Relaxed surfaces of ZrC (Fm-3m)

Miller indices refer to the conventional cell with roughly a = 4.7 Å. A slab's termination, or an adsorbate's site, needn't be the most stable one. Unless it was free, the lattice is the bulk crystal's, which may come from another functional.

A (100) slab (4 C and 4 Zr atoms), relaxed in r2SCAN:
8
Lattice="3.3315 0 0 0 3.3315 0 0 0 22.0672" pbc="T T F"
C 1.666 1.666 7.529
Zr 0 0 7.588
C 0 0 9.844
Zr 1.666 1.666 9.871
Zr 0 0 12.196
C 1.666 1.666 12.223
C 0 0 14.538
Zr 1.666 1.666 14.479

A (100) slab with F added as an adsorbate (16 C, 1 F and 16 Zr atoms), relaxed in r2SCAN with the first 16 atoms held:
33
Lattice="6.663 0 0 0 6.663 0 0 0 22.0672" pbc="T T F"
Zr 0 0 6.338
Zr 3.332 0 6.338
C 1.666 1.666 6.279
C 4.997 1.666 6.279
Zr 0 3.332 6.338
Zr 3.332 3.332 6.338
C 1.666 4.997 6.279
C 4.997 4.997 6.279
C 0 0 8.594
C 3.332 0 8.594
Zr 1.666 1.666 8.621
Zr 4.997 1.666 8.621
C 0 3.332 8.594
C 3.332 3.332 8.594
Zr 1.666 4.997 8.621
Zr 4.997 4.997 8.621
C 1.666 1.666 10.908
Zr 0.015 0.015 10.969
Zr 3.316 0.015 10.969
C 4.997 1.666 10.987
Zr 0.015 3.316 10.969
Zr 3.316 3.316 10.969
C 1.666 4.997 10.987
C 4.997 4.997 10.958
Zr 4.997 4.997 13.236
Zr 4.997 1.666 13.255
C 3.349 3.349 13.265
C 6.645 3.349 13.265
Zr 1.666 4.997 13.255
C 3.349 6.645 13.265
C 6.645 6.645 13.265
Zr 1.666 1.666 13.527
F 1.666 1.666 15.47

A (100) slab with F added as an adsorbate (16 C, 1 F and 16 Zr atoms), relaxed in r2SCAN with the first 16 atoms held:
33
Lattice="6.663 0 0 0 6.663 0 0 0 22.0672" pbc="T T F"
Zr 0 0 6.338
Zr 3.332 0 6.338
C 1.666 1.666 6.279
C 4.997 1.666 6.279
Zr 0 3.332 6.338
Zr 3.332 3.332 6.338
C 1.666 4.997 6.279
C 4.997 4.997 6.279
C 0 0 8.594
C 3.332 0 8.594
Zr 1.666 1.666 8.621
Zr 4.997 1.666 8.621
C 0 3.332 8.594
C 3.332 3.332 8.594
Zr 1.666 4.997 8.621
Zr 4.997 4.997 8.621
Zr 0.022 0 10.949
Zr 3.309 0 10.949
C 1.666 1.663 10.983
C 4.997 1.688 10.953
Zr 0.013 3.332 10.972
Zr 3.319 3.332 10.972
C 1.666 5 10.983
C 4.997 4.975 10.953
C 3.464 0 13.16
C 6.53 0 13.16
Zr 4.997 1.651 13.207
Zr 4.997 5.012 13.207
C 0.048 3.332 13.301
C 3.284 3.332 13.301
Zr 1.666 1.62 13.376
Zr 1.666 5.043 13.376
F 1.666 0 14.943
